Relaxed structures: P3121 AlPO4(0001) on P42/mnm SnO2(101)

4 cells of AlPO4(0001) on 3 of SnO2(101), with [2-1-10] along [010]; the film is strained by +1.5% and −2.9% in the plane and +0.1% along its normal. The learned potential PET-MAD placed the film on the substrate, for up to three pairs of terminations. DFT then relaxed up to 6 Å on each side of the interface, with the rest of the substrate held and the rest of the film rigid, and the same atoms of each slab alone.

The interface (24 Al, 180 O, 24 P and 42 Sn atoms), relaxed in r2SCAN+rVV10:
270
Lattice="4.7519 0 0 0 17.195 0 0 0 53.76" pbc="T T F"
O 0.876 0.989 7.109
O 1.494 3.852 7.108
O 0.876 6.72 7.109
O 1.494 9.583 7.108
O 0.876 12.452 7.109
O 1.494 15.315 7.108
Sn 2.195 2.227 7.982
Sn 0.182 5.092 7.982
Sn 2.195 7.959 7.982
Sn 0.182 10.824 7.982
Sn 2.195 13.69 7.982
Sn 0.182 16.555 7.982
O 3.286 0.513 8.68
O 3.84 3.379 8.682
O 3.286 6.245 8.68
O 3.84 9.11 8.682
O 3.286 11.977 8.68
O 3.84 14.842 8.682
O 1.455 2.027 9.863
O 0.92 4.892 9.864
O 1.455 7.759 9.863
O 0.92 10.623 9.864
O 1.455 13.49 9.863
O 0.92 16.355 9.864
Sn 2.407 0.357 10.589
Sn 4.72 3.222 10.589
Sn 2.407 6.088 10.589
Sn 4.72 8.953 10.589
Sn 2.407 11.82 10.589
Sn 4.72 14.685 10.589
O 3.825 1.568 11.41
O 3.3 4.433 11.408
O 3.825 7.3 11.41
O 3.3 10.165 11.408
O 3.825 13.031 11.41
O 3.3 15.896 11.408
O 1.452 0.232 12.437
O 0.923 3.098 12.437
O 1.452 5.964 12.437
O 0.923 8.829 12.437
O 1.452 11.695 12.437
O 0.923 14.561 12.437
Sn 0 1.436 13.249
Sn 2.376 4.302 13.249
Sn 0 7.168 13.249
Sn 2.376 10.034 13.249
Sn 0 12.899 13.249
Sn 2.376 15.765 13.249
O 3.3 2.64 14.061
O 3.828 5.506 14.061
O 3.3 8.372 14.061
O 3.828 11.238 14.061
O 3.3 14.104 14.061
O 3.828 16.97 14.061
O 0.923 1.306 15.094
O 1.452 4.172 15.094
O 0.923 7.037 15.094
O 1.452 9.903 15.094
O 0.923 12.769 15.094
O 1.452 15.635 15.094
Sn 2.376 2.51 15.906
Sn 0 5.376 15.906
Sn 2.376 8.242 15.906
Sn 0 11.107 15.906
Sn 2.376 13.973 15.906
Sn 0 16.839 15.906
O 3.3 0.848 16.718
O 3.828 3.714 16.718
O 3.3 6.58 16.718
O 3.828 9.446 16.718
O 3.3 12.312 16.718
O 3.828 15.178 16.718
O 1.452 2.38 17.751
O 0.923 5.246 17.751
O 1.452 8.111 17.751
O 0.923 10.977 17.751
O 1.452 13.843 17.751
O 0.923 16.709 17.751
Sn 2.376 0.718 18.563
Sn 0 3.584 18.563
Sn 2.376 6.45 18.563
Sn 0 9.316 18.563
Sn 2.376 12.181 18.563
Sn 0 15.047 18.563
O 3.828 1.922 19.375
O 3.3 4.788 19.375
O 3.828 7.654 19.375
O 3.3 10.52 19.375
O 3.828 13.386 19.375
O 3.3 16.251 19.375
O 1.426 0.562 20.401
O 0.931 3.468 20.405
O 1.457 6.299 20.414
O 0.928 9.191 20.413
O 1.444 12.082 20.391
O 0.916 14.886 20.405
Sn 0.028 1.828 21.214
Sn 0.014 7.49 21.185
Sn 2.378 10.469 21.193
Sn 2.345 16.077 21.2
Sn 2.379 4.644 21.264
Sn 4.728 13.248 21.256
O 3.283 8.728 21.841
O 3.775 0.156 21.915
O 3.285 2.96 22.021
O 3.763 5.925 22.08
O 3.87 11.578 22.058
O 3.343 14.519 22.102
O 1.036 13.045 23.034
O 1.346 15.871 23.049
O 0.982 1.592 23.087
O 1.426 4.513 23.1
O 0.847 7.373 23.101
O 1.5 10.279 23.063
Sn 2.382 8.562 23.574
Sn 4.673 17.088 23.659
Sn 2.445 2.841 23.951
Sn 4.656 5.653 23.956
Sn 0.058 11.502 24.008
Sn 2.394 14.199 23.975
O 4.023 9.698 24.51
O 3.807 4.069 24.631
O 3.439 1.086 24.704
O 3.523 12.797 24.717
O 3.415 15.782 24.721
O 3.265 7.243 24.765
O 1.004 14.402 25.648
O 1.389 11.536 25.684
O 0.675 5.936 25.826
O 1.717 2.83 25.859
Al 3.757 8.579 25.854
Al 3.26 17.007 26.034
O 2.34 9.378 26.443
O 0.271 16.721 26.404
P 2.16 10.869 26.807
P 0.816 15.328 26.823
O 0.128 8.102 27.018
P 2.443 2.409 27.131
P 0.704 6.676 27.146
O 2.612 0.885 27.206
O 3.555 11.424 27.238
O 2.28 15.623 27.327
O 3.81 3.048 27.405
O 2.167 6.827 27.526
O 4.692 14.829 28.001
O 1.397 10.937 28.114
O 1.611 2.761 28.343
O 4.627 6.024 28.276
Al 4.564 11.156 28.693
Al 4.74 2.627 28.822
Al 3.11 15.136 28.837
Al 3.056 6.443 28.965
O 4.452 1.051 29.522
O 4.321 9.624 29.487
O 2.165 13.831 29.532
O 2.113 5.133 29.576
O 0.189 12.322 29.98
O 2.83 16.45 29.965
O 2.758 7.8 30.059
O 0.097 3.666 30.202
P 3.567 0.447 30.606
P 1.13 4.694 30.647
P 3.519 9.005 30.622
P 1.17 13.322 30.598
O 2.618 1.53 31.154
O 0.242 5.829 31.154
O 2.618 10.128 31.154
O 0.242 14.426 31.154
O 2.026 4.187 31.765
O 4.401 8.486 31.765
O 2.026 12.784 31.765
O 4.401 17.083 31.765
Al 2.637 2.711 32.437
Al 0.261 7.01 32.437
Al 2.637 11.309 32.437
Al 0.261 15.607 32.437
O 4.235 2.888 33.073
O 1.859 7.187 33.073
O 4.235 11.486 33.073
O 1.859 15.784 33.073
O 1.726 2.176 33.822
O 4.103 6.475 33.822
O 1.726 10.774 33.822
O 4.103 15.072 33.822
P 0.284 2.39 34.277
P 2.66 6.689 34.277
P 0.284 10.988 34.277
P 2.66 15.286 34.277
O 4.517 1.058 34.804
O 2.141 5.357 34.804
O 4.517 9.655 34.804
O 2.141 13.954 34.804
O 0.184 3.442 35.379
O 2.56 7.741 35.379
O 0.184 12.039 35.379
O 2.56 16.338 35.379
Al 3.524 0.406 36.082
Al 1.148 4.705 36.082
Al 3.524 9.004 36.082
Al 1.148 13.303 36.082
O 2.561 1.684 36.763
O 0.185 5.983 36.763
O 2.561 10.282 36.763
O 0.185 14.581 36.763
O 2.098 4.046 37.388
O 4.474 8.344 37.388
O 2.098 12.643 37.388
O 4.474 16.942 37.388
P 2.65 2.714 37.887
P 0.274 7.012 37.887
P 2.65 11.311 37.887
P 0.274 15.61 37.887
O 4.1 2.897 38.331
O 1.724 7.195 38.331
O 4.1 11.494 38.331
O 1.724 15.793 38.331
O 1.868 2.209 39.098
O 4.244 6.508 39.098
O 1.868 10.806 39.098
O 4.244 15.105 39.098
Al 0.265 2.399 39.727
Al 2.641 6.698 39.727
Al 0.265 10.997 39.727
Al 2.641 15.296 39.727
O 4.432 0.916 40.411
O 2.056 5.215 40.411
O 4.432 9.514 40.411
O 2.056 13.812 40.411
O 0.243 3.606 40.986
O 2.619 7.904 40.986
O 0.243 12.203 40.986
O 2.619 16.502 40.986
P 3.555 0.377 41.54
P 1.184 4.676 41.548
P 3.555 8.975 41.54
P 1.184 13.274 41.548
O 2.725 1.503 42.138
O 2.725 10.101 42.138
O 0.339 5.782 42.182
O 0.339 14.38 42.182
O 2.09 4.103 42.63
O 4.443 8.393 42.629
O 2.09 12.7 42.63
O 4.443 16.99 42.629
Al 2.684 2.672 43.42
Al 0.251 7 43.449
Al 2.684 11.27 43.42
Al 0.251 15.598 43.449
O 4.257 3.186 44.11
O 4.257 11.784 44.11
O 1.815 7.301 44.17
O 1.815 15.899 44.17
O 1.674 2.116 44.709
O 3.954 6.041 44.674
O 1.674 10.713 44.709
O 3.954 14.639 44.674
O 4.291 0.808 45.248
P 0.227 2.092 45.219
O 4.291 9.405 45.248
P 0.227 10.69 45.219
Al 0.062 4.547 45.286
O 1.713 5.106 45.286
P 2.456 6.485 45.317
Al 0.062 13.144 45.286
O 1.713 13.703 45.286
P 2.456 15.082 45.317
O 0.1 3.137 46.371
O 0.1 11.735 46.371
O 2.673 7.068 46.626
O 2.673 15.666 46.626

The strained slab of P3121 AlPO4(0001) alone (24 Al, 96 O and 24 P atoms), relaxed in r2SCAN+rVV10:
144
Lattice="4.7519 0 0 0 17.195 0 0 0 34.56" pbc="T T F"
O 0.242 6.624 6.741
O 0.242 15.221 6.742
O 2.473 1.944 6.999
O 2.472 10.541 6.998
O 4.091 -0.001 8.103
Al 2.436 0.543 8.083
P 2.599 2.992 8.147
O 1.911 4.277 8.129
P 0.07 7.21 8.053
O 4.09 8.596 8.102
Al 2.435 9.14 8.083
P 2.598 11.589 8.147
O 1.91 12.874 8.129
P 0.07 15.807 8.054
O 4.046 2.973 8.657
O 1.582 7.641 8.671
O 4.046 11.57 8.656
O 1.583 16.239 8.671
O 4.199 6.404 9.219
O 4.199 15.001 9.219
O 1.878 1.899 9.264
O 1.878 10.497 9.263
Al 0.306 2.425 9.945
Al 2.625 6.695 9.918
Al 0.305 11.022 9.945
Al 2.625 15.292 9.918
O 4.474 0.997 10.746
O 2.079 5.303 10.747
O 4.474 9.594 10.746
O 2.078 13.901 10.747
O 0.328 3.613 11.21
O 2.692 7.934 11.165
O 0.327 12.21 11.21
O 2.692 16.532 11.165
P 3.543 0.432 11.811
P 1.162 4.731 11.818
P 3.543 9.03 11.811
P 1.162 13.328 11.819
O 2.606 1.519 12.35
O 0.23 5.818 12.35
O 2.606 10.117 12.35
O 0.23 14.415 12.35
O 2.013 4.176 12.961
O 4.389 8.475 12.961
O 2.013 12.774 12.961
O 4.389 17.072 12.961
Al 2.625 2.7 13.633
Al 0.249 6.999 13.633
Al 2.625 11.298 13.633
Al 0.249 15.597 13.633
O 4.223 2.877 14.269
O 1.847 7.176 14.269
O 4.223 11.475 14.269
O 1.847 15.774 14.269
O 1.714 2.165 15.019
O 4.09 6.464 15.019
O 1.714 10.763 15.019
O 4.09 15.061 15.019
P 0.271 2.379 15.473
P 2.647 6.678 15.473
P 0.271 10.977 15.473
P 2.647 15.276 15.473
O 4.505 1.047 16
O 2.128 5.346 16
O 4.505 9.645 16
O 2.128 13.943 16
O 0.172 3.431 16.576
O 2.547 7.73 16.576
O 0.172 12.028 16.576
O 2.547 16.327 16.576
Al 3.511 0.396 17.278
Al 1.136 4.694 17.278
Al 3.511 8.993 17.278
Al 1.136 13.292 17.278
O 2.548 1.673 17.959
O 0.172 5.972 17.959
O 2.548 10.271 17.959
O 0.172 14.57 17.959
O 2.086 4.035 18.584
O 4.462 8.334 18.584
O 2.086 12.632 18.584
O 4.462 16.931 18.584
P 2.638 2.703 19.083
P 0.262 7.002 19.083
P 2.638 11.3 19.083
P 0.262 15.599 19.083
O 4.087 2.886 19.527
O 1.711 7.184 19.527
O 4.087 11.483 19.527
O 1.711 15.782 19.527
O 1.855 2.198 20.294
O 4.231 6.497 20.294
O 1.855 10.796 20.294
O 4.231 15.094 20.294
Al 0.252 2.388 20.923
Al 2.628 6.687 20.923
Al 0.252 10.986 20.923
Al 2.628 15.285 20.923
O 4.419 0.905 21.607
O 2.043 5.204 21.607
O 4.419 9.503 21.607
O 2.043 13.802 21.607
O 0.231 3.595 22.183
O 2.607 7.894 22.183
O 0.231 12.192 22.183
O 2.607 16.491 22.183
P 3.542 0.366 22.736
P 1.171 4.665 22.744
P 3.542 8.964 22.736
P 1.171 13.263 22.744
O 2.713 1.492 23.334
O 2.713 10.09 23.334
O 0.327 5.771 23.378
O 0.327 14.369 23.378
O 2.077 4.092 23.827
O 4.43 8.382 23.826
O 2.077 12.69 23.827
O 4.43 16.979 23.826
Al 2.671 2.661 24.616
Al 0.239 6.989 24.645
Al 2.671 11.259 24.616
Al 0.239 15.587 24.645
O 4.245 3.176 25.306
O 4.245 11.773 25.306
O 1.802 7.29 25.367
O 1.802 15.888 25.367
O 1.661 2.105 25.905
O 3.941 6.03 25.871
O 1.661 10.703 25.905
O 3.941 14.628 25.871
O 4.279 0.797 26.444
P 0.215 2.082 26.416
O 4.279 9.395 26.444
P 0.215 10.679 26.416
Al 0.049 4.536 26.482
O 1.701 5.095 26.483
P 2.444 6.474 26.513
Al 0.049 13.134 26.482
O 1.701 13.693 26.483
P 2.444 15.072 26.513
O 0.087 3.126 27.568
O 0.087 11.724 27.568
O 2.661 7.057 27.823
O 2.661 15.655 27.823
